Relaxed structures: P-3m1 Ti2O(0001) on Fm-3m TiN(100)

6 cells of Ti2O(0001) on 5 of TiN(100), with [11-20] along [011]; the film is strained by +1.5% and −2.3% in the plane and +0.4% along its normal. The learned potential PET-MAD placed the film on the substrate, for up to three pairs of terminations. DFT then relaxed up to 6 Å on each side of the interface, with the rest of the substrate held and the rest of the film rigid, and the same atoms of each slab alone.

The interface (30 N, 18 O and 66 Ti atoms), relaxed in r2SCAN+rVV10:
114
Lattice="2.9929 0 0 0 14.9645 0 0 0 40.32" pbc="T T F"
N 0.001 0 7.291
N 0.001 2.993 7.291
N 0.001 5.985 7.291
N 0.001 8.978 7.291
N 0.001 11.971 7.291
Ti 1.496 1.494 7.474
Ti 1.496 4.487 7.474
Ti 1.496 7.48 7.474
Ti 1.496 10.473 7.474
Ti 1.496 13.466 7.474
N 1.496 1.495 9.455
Ti 2.991 2.991 9.475
N 1.496 4.488 9.455
Ti 2.991 5.984 9.475
N 1.496 7.48 9.455
Ti 2.991 8.977 9.475
N 1.496 10.473 9.455
Ti 2.991 11.969 9.475
N 1.496 13.466 9.455
Ti 2.991 14.962 9.475
N 2.992 -0.001 11.584
Ti 1.494 1.496 11.555
N 2.992 2.992 11.584
Ti 1.494 4.489 11.555
N 2.992 5.984 11.584
Ti 1.494 7.482 11.555
N 2.992 8.977 11.584
Ti 1.494 10.475 11.555
N 2.992 11.97 11.584
Ti 1.494 13.468 11.555
N 1.494 1.502 13.687
Ti 2.991 3 13.739
N 1.494 4.486 13.699
Ti 2.991 5.982 13.715
N 1.494 7.477 13.666
Ti 2.991 8.969 13.674
N 1.495 10.467 13.652
Ti 2.991 11.972 13.668
N 1.494 13.469 13.653
Ti 2.991 14.96 13.698
Ti 1.494 1.514 15.747
N 2.991 11.972 15.737
N 2.991 0.011 15.767
Ti 1.494 4.463 15.775
N 2.99 5.973 15.807
Ti 1.494 7.478 15.795
N 2.991 8.972 15.753
Ti 1.494 10.459 15.766
Ti 1.494 13.482 15.765
N 2.99 2.987 15.882
Ti 2.991 11.965 17.746
Ti 2.99 6.056 17.826
Ti 2.992 8.995 17.786
Ti 2.99 14.871 17.788
N 1.494 7.514 17.934
N 1.496 10.479 17.887
N 1.494 13.44 17.88
Ti 2.989 2.983 17.973
N 1.492 1.472 18.649
N 1.492 4.484 18.633
Ti 1.502 10.553 19.927
Ti 1.49 7.737 20.044
Ti 1.492 13.28 19.967
Ti 2.987 0.765 20.175
Ti 2.989 5.111 20.221
Ti 1.491 2.945 20.293
Ti 2.986 12.09 22.242
Ti 2.983 7.068 22.402
Ti 1.486 9.555 22.388
Ti 1.489 14.658 22.368
Ti 2.985 2.188 22.495
Ti 1.488 4.639 22.526
O 1.488 11.297 23.627
O 2.985 13.762 23.637
O 1.489 1.307 23.741
O 1.488 6.325 23.744
O 2.983 8.778 23.671
O 2.985 3.813 23.788
Ti 2.985 0.454 24.999
Ti 1.489 2.966 25.033
Ti 2.985 5.487 25.022
Ti 1.488 7.993 24.979
Ti 2.984 10.477 24.954
Ti 1.488 12.942 24.955
Ti 2.984 2.21 27.222
Ti 1.488 4.704 27.222
Ti 2.984 7.198 27.222
Ti 1.488 9.692 27.222
Ti 2.984 12.186 27.222
Ti 1.488 14.68 27.222
O 1.488 1.368 28.525
O 2.985 3.862 28.525
O 1.488 6.356 28.525
O 2.985 8.85 28.525
O 1.488 11.344 28.525
O 2.985 13.838 28.525
Ti 2.99 0.537 29.796
Ti 1.493 3.031 29.796
Ti 2.99 5.525 29.796
Ti 1.493 8.02 29.796
Ti 2.99 10.514 29.796
Ti 1.493 13.008 29.796
Ti 2.982 2.25 32.144
Ti 1.486 4.744 32.144
Ti 2.982 7.238 32.144
Ti 1.486 9.732 32.144
Ti 2.982 12.226 32.144
Ti 1.486 14.72 32.144
O 1.486 1.448 33.035
O 2.983 3.942 33.035
O 1.486 6.436 33.035
O 2.983 8.931 33.035
O 1.486 11.425 33.035
O 2.983 13.919 33.035

The strained slab of P-3m1 Ti2O(0001) alone (18 O and 36 Ti atoms), relaxed in r2SCAN+rVV10:
54
Lattice="2.9929 0 0 0 14.9645 0 0 0 25.92" pbc="T T F"
Ti 2.978 0.398 6.543
Ti 1.482 2.891 6.542
Ti 2.978 5.385 6.544
Ti 1.482 7.881 6.542
Ti 2.978 10.373 6.544
Ti 1.482 12.867 6.543
Ti 2.978 2.126 8.735
Ti 1.482 4.62 8.736
Ti 2.978 7.114 8.735
Ti 1.481 9.608 8.736
Ti 2.978 12.102 8.735
Ti 1.482 14.596 8.735
O 1.482 1.293 10.049
O 2.978 3.787 10.049
O 1.482 6.282 10.049
O 2.978 8.775 10.049
O 1.482 11.27 10.049
O 2.978 13.764 10.049
Ti 2.978 0.464 11.358
Ti 1.482 2.958 11.357
Ti 2.978 5.452 11.358
Ti 1.482 7.946 11.358
Ti 2.978 10.44 11.358
Ti 1.482 12.935 11.357
Ti 2.977 2.191 13.578
Ti 1.481 4.685 13.578
Ti 2.977 7.179 13.578
Ti 1.481 9.673 13.578
Ti 2.977 12.167 13.578
Ti 1.481 14.661 13.578
O 1.481 1.348 14.882
O 2.978 3.842 14.882
O 1.481 6.337 14.882
O 2.978 8.831 14.882
O 1.481 11.325 14.882
O 2.978 13.819 14.882
Ti 2.983 0.518 16.153
Ti 1.486 3.012 16.153
Ti 2.983 5.506 16.153
Ti 1.486 8 16.153
Ti 2.983 10.494 16.153
Ti 1.486 12.988 16.153
Ti 2.975 2.231 18.5
Ti 1.479 4.725 18.5
Ti 2.975 7.219 18.5
Ti 1.479 9.713 18.5
Ti 2.975 12.207 18.5
Ti 1.479 14.701 18.5
O 1.48 1.429 19.391
O 2.976 3.923 19.391
O 1.48 6.417 19.391
O 2.976 8.911 19.391
O 1.48 11.405 19.391
O 2.976 13.899 19.391
